Relaxed surfaces of NaGaZn3Se5 (P213)

Miller indices refer to the conventional cell with roughly a = 9.7 Å. A slab's termination, or an adsorbate's site, needn't be the most stable one. Unless it was free, the lattice is the bulk crystal's, which may come from another functional.

A (311) slab (16 Ga, 16 Na, 80 Se and 48 Zn atoms), relaxed in r2SCAN+rVV10 with the first 72 atoms held:
160
Lattice="13.6695 0 0 6.8348 22.6684 0 0 0 28.3726" pbc="T T F"
Zn 2.401 2.782 11.986
Se 9.113 15.454 12.008
Se 13.67 10.893 12.12
Na 17.087 15.618 12.097
Se 13.67 19.993 12.062
Zn 10.789 7.533 12.175
Zn 13.137 22.318 12.22
Zn 11.805 3.591 12.443
Zn 14.686 13.153 12.44
Ga 7.826 10.005 12.527
Ga 9.261 21.339 12.527
Se 4.529 6.815 12.56
Zn 19.435 19.67 12.629
Se 9.631 11.537 13.044
Se 5.723 17.212 13.002
Se 17.087 20.459 12.953
Se 14.188 3.933 13.068
Se 8.519 7.752 13.09
Zn 3.95 9.145 13.086
Se 4.436 2.784 13.239
Se 12.651 14.118 13.239
Zn 13.133 16.458 13.31
Ga 10.252 0.165 13.373
Zn 8.167 3.431 13.352
Na 15.244 6.657 13.44
Zn 5.282 12.991 13.355
Na 8.678 17.991 13.44
Se 7.974 0.984 13.486
Na 13.67 0.949 13.669
Se 5.857 10.599 13.787
Zn 8.92 13.794 13.81
Se 11.23 21.933 13.787
Se 12.504 7.596 13.974
Se 16.569 13.255 14.016
Se 7.456 20.763 14.038
Se 10.252 4.319 14.107
Se 15.403 17.024 14.062
Zn 4.487 4.963 14.219
Ga 13.67 9.706 14.218
Se 11.418 17.806 14.504
Se 15.947 9.272 14.922
Zn 16.071 19.268 14.9
Se 6.835 4.711 15.034
Na 10.252 9.436 15.012
Se 6.835 13.811 14.976
Zn 3.954 1.35 15.089
Zn 6.302 16.135 15.134
Ga 14.661 3.823 15.442
Zn 7.851 6.971 15.354
Ga 16.095 15.157 15.442
Zn 11.805 20.077 15.358
Se 11.364 0.633 15.475
Zn 12.6 13.488 15.543
Se 12.557 11.03 15.917
Se 10.252 14.277 15.868
Se 1.684 1.57 16.004
Zn 10.785 2.962 16.001
Se 2.796 5.355 15.959
Se 14.188 20.419 15.982
Se 5.816 7.936 16.153
Zn 6.298 10.275 16.225
Se 18.105 19.27 16.153
Zn 12.117 6.809 16.27
Ga 10.252 16.651 16.287
Zn 8.167 19.917 16.266
Na 8.409 0.475 16.354
Na 15.513 11.809 16.354
Se 7.974 17.47 16.401
Na 13.67 17.435 16.584
Se 12.692 4.416 16.701
Zn 15.755 7.612 16.724
Se 18.064 15.75 16.701
Se 6.408 3.504 7.343
Se 17.838 14.853 7.306
Zn 6.341 5.678 8.053
Se 12.289 19.933 8.062
Se 8.616 6.597 8.361
Se 4.597 7.235 8.669
Zn 18.291 16.666 8.665
Ga 13.657 21.583 8.945
Se 15.963 21.632 9.006
Se 7.018 16.882 9.115
Na 10.216 21.727 9.08
Zn 5.36 3.114 9.386
Zn 17.563 13.962 9.399
Zn 9.124 8.617 9.534
Se 11.231 12.882 9.473
Se 3.123 3.885 9.899
Zn 5.053 9.214 9.878
Se 16.508 17.752 10.001
Se 5.591 0.646 10.093
Ga 9.267 5.132 10.118
Se 7.313 10.083 10.127
Ga 14.773 16.198 10.081
Zn 7.655 18.973 10.061
Na 8.491 12.888 10.249
Se 15.245 13.899 10.155
Se 19.412 20.313 10.21
Na 8.56 1.459 10.343
Se 11.283 8.96 10.28
Zn 12.203 19.204 10.342
Ga 3.261 6.212 10.48
Se 14.731 7.08 10.555
Se 11.451 5.367 10.757
Se 12.599 16.744 10.781
Zn 15.775 20.128 10.87
Zn 19.962 22.492 10.864
Na 6.775 6.864 10.959
Zn 15.136 9.31 10.961
Se 3.494 10.533 11.021
Zn 11.287 14.575 11.028
Se 1.732 0.506 11.096
Se 7.436 4.045 11.084
Zn 11.257 11.206 11.149
Se 5.687 13.749 11.061
Se 9.745 19.437 11.085
Ga 6.852 15.879 11.288
Se 11.382 1.313 11.532
Se 8.529 10.869 16.791
Se 5.711 1.279 16.88
Se 9.735 7.164 16.942
Se 14.311 14.553 16.948
Se 10.261 20.794 17.043
Ga 6.708 3.471 17.103
Zn 8.319 13.268 17.139
Zn 18.337 21.46 17.206
Se 4.668 11.643 17.558
Zn 17.114 17.773 17.658
Se 9.044 3.14 17.834
Se 13.656 7.691 17.866
Zn 1.815 0.194 18.108
Na 2.814 3.51 18.137
Se 6.939 21.157 18.065
Zn 12.88 9.928 18.172
Ga 9.341 9.116 18.411
Se 11.261 16.953 18.425
Ga 14.757 20.187 18.415
Zn 5.783 7.834 18.507
Zn 11.367 19.29 18.511
Zn 4.974 14.046 18.631
Se 5.547 4.804 18.744
Ga 3.172 10.26 18.722
Se 16.486 21.851 18.859
Se 3.404 7.981 18.972
Zn 15.471 13.568 18.983
Se 15.29 17.965 19.014
Se 7.335 14.139 19.084
Zn 5.309 0.17 19.231
Na 8.445 5.726 19.234
Na 8.424 16.723 19.204
Zn 8.52 1.267 19.271
Se 14.807 11.256 19.285
Se 11.024 10.147 19.631
Na 7.261 11.335 19.628
Se 12.824 20.618 19.81
Se 3.168 1.2 19.884
Zn 5.232 2.747 19.874
Se 7.558 8.451 19.928
Se 17.047 14.617 20.238
Se 6.847 1.383 20.9
